Relaxed structures: Ac2SiBr2

Sheets with different numbers of (0001) layers were taken from layered Ac2SiBr2, stacked as in the bulk. Indices refer to the conventional cell of the ordered crystal (P-3m1). Each sheet stands free in vacuum, and its atoms and in-plane lattice relaxed.

Ac2SiBr2 (P-3m1), relaxed in r2SCAN+D3(BJ):
{"group": "P-3m1", "cell": {"a": 4.62, "c": 9.84}, "sites": [["Ac", "2d", "1/3", "2/3", 0.1764], ["Br", "2d", "1/3", "2/3", 0.6428], ["Si", "1a", 0, 0, 0]]}

Ac2SiBr2 (P-3m1), relaxed in rVV10:
{"group": "P-3m1", "cell": {"a": 4.652, "c": 9.698}, "sites": [["Ac", "2d", "1/3", "2/3", 0.1794], ["Br", "2d", "1/3", "2/3", 0.6361], ["Si", "1a", 0, 0, 0]]}

Ac2SiBr2 (P-3m1), relaxed in r2SCAN+D3(BJ)-ATM:
{"group": "P-3m1", "cell": {"a": 4.621, "c": 9.889}, "sites": [["Ac", "2d", "1/3", "2/3", 0.1757], ["Br", "2d", "1/3", "2/3", 0.6441], ["Si", "1a", 0, 0, 0]]}

A sheet of Ac2SiBr2 (P-3m1), 1 layer, relaxed in r2SCAN+D3(BJ):
5
Lattice="4.596 0 0 -2.298 3.9803 0 0 0 20.0592" pbc="T T F"
Br 2.298 1.327 6.465
Ac 0 2.654 8.284
Si 0 0 10.03
Ac 2.298 1.327 11.775
Br 0 2.654 13.594

A sheet of Ac2SiBr2 (P-3m1), 1 layer, relaxed in rVV10:
5
Lattice="4.6101 0 0 -2.305 3.9924 0 0 0 20.0592" pbc="T T F"
Br 2.305 1.331 6.431
Ac 0 2.662 8.276
Si 0 0 10.03
Ac 2.305 1.331 11.784
Br 0 2.662 13.628

A sheet of Ac2SiBr2 (P-3m1), 1 layer, relaxed in r2SCAN+D3(BJ)-ATM:
5
Lattice="4.5982 0 0 -2.2991 3.9822 0 0 0 20.0592" pbc="T T F"
Br 2.299 1.327 6.467
Ac 0 2.655 8.285
Si 0 0 10.03
Ac 2.299 1.327 11.775
Br 0 2.655 13.593

A sheet of Ac2SiBr2 (P-3m1), 2 layers, relaxed in r2SCAN+D3(BJ):
10
Lattice="4.6065 0 0 -2.3032 3.9893 0 0 0 29.7577" pbc="T T F"
Br 2.303 1.33 6.386
Ac 0 2.66 8.198
Si 0 0 9.94
Ac 2.303 1.33 11.68
Br 0 2.66 13.467
Br 2.303 1.33 16.291
Ac 0 2.66 18.077
Si 0 0 19.818
Ac 2.303 1.33 21.56
Br 0 2.66 23.372

A sheet of Ac2SiBr2 (P-3m1), 2 layers, relaxed in rVV10:
10
Lattice="4.628 0 0 -2.314 4.008 0 0 0 29.7577" pbc="T T F"
Br 2.314 1.336 6.415
Ac 0 2.672 8.248
Si 0 0 9.996
Ac 2.314 1.336 11.744
Br 0 2.672 13.549
Br 2.314 1.336 16.209
Ac 0 2.672 18.014
Si 0 0 19.761
Ac 2.314 1.336 21.509
Br 0 2.672 23.343

A sheet of Ac2SiBr2 (P-3m1), 2 layers, relaxed in r2SCAN+D3(BJ)-ATM:
10
Lattice="4.6092 0 0 -2.3046 3.9917 0 0 0 29.7577" pbc="T T F"
Br 2.305 1.331 6.358
Ac 0 2.661 8.17
Si 0 0 9.911
Ac 2.305 1.331 11.652
Br 0 2.661 13.444
Br 2.305 1.331 16.314
Ac 0 2.661 18.105
Si 0 0 19.846
Ac 2.305 1.331 21.588
Br 0 2.661 23.4

A sheet of Ac2SiBr2 (P-3m1), 3 layers, relaxed in r2SCAN+D3(BJ):
15
Lattice="4.6145 0 0 -2.3073 3.9963 0 0 0 39.4563" pbc="T T F"
Br 2.307 1.332 6.367
Ac 0 2.664 8.173
Si 0 0 9.913
Ac 2.307 1.332 11.65
Br 0 2.664 13.428
Br 2.307 1.332 16.216
Ac 0 2.664 17.992
Si 0 0 19.728
Ac 2.307 1.332 21.464
Br 0 2.664 23.24
Br 2.307 1.332 26.029
Ac 0 2.664 27.806
Si 0 0 29.544
Ac 2.307 1.332 31.283
Br 0 2.664 33.089

A sheet of Ac2SiBr2 (P-3m1), 3 layers, relaxed in rVV10:
15
Lattice="4.6353 0 0 -2.3177 4.0143 0 0 0 39.4563" pbc="T T F"
Br 2.318 1.338 6.391
Ac 0 2.676 8.221
Si 0 0 9.967
Ac 2.318 1.338 11.713
Br 0 2.676 13.515
Br 2.318 1.338 16.181
Ac 0 2.676 17.983
Si 0 0 19.728
Ac 2.318 1.338 21.473
Br 0 2.676 23.275
Br 2.318 1.338 25.941
Ac 0 2.676 27.743
Si 0 0 29.489
Ac 2.318 1.338 31.236
Br 0 2.676 33.065

A sheet of Ac2SiBr2 (P-3m1), 3 layers, relaxed in r2SCAN+D3(BJ)-ATM:
15
Lattice="4.6126 0 0 -2.3063 3.9947 0 0 0 39.4563" pbc="T T F"
Br 2.306 1.332 6.256
Ac 0 2.663 8.065
Si 0 0 9.806
Ac 2.306 1.332 11.546
Br 0 2.663 13.335
Br 2.306 1.332 16.2
Ac 0 2.663 17.988
Si 0 0 19.728
Ac 2.306 1.332 21.468
Br 0 2.663 23.257
Br 2.306 1.332 26.121
Ac 0 2.663 27.91
Si 0 0 29.65
Ac 2.306 1.332 31.391
Br 0 2.663 33.201
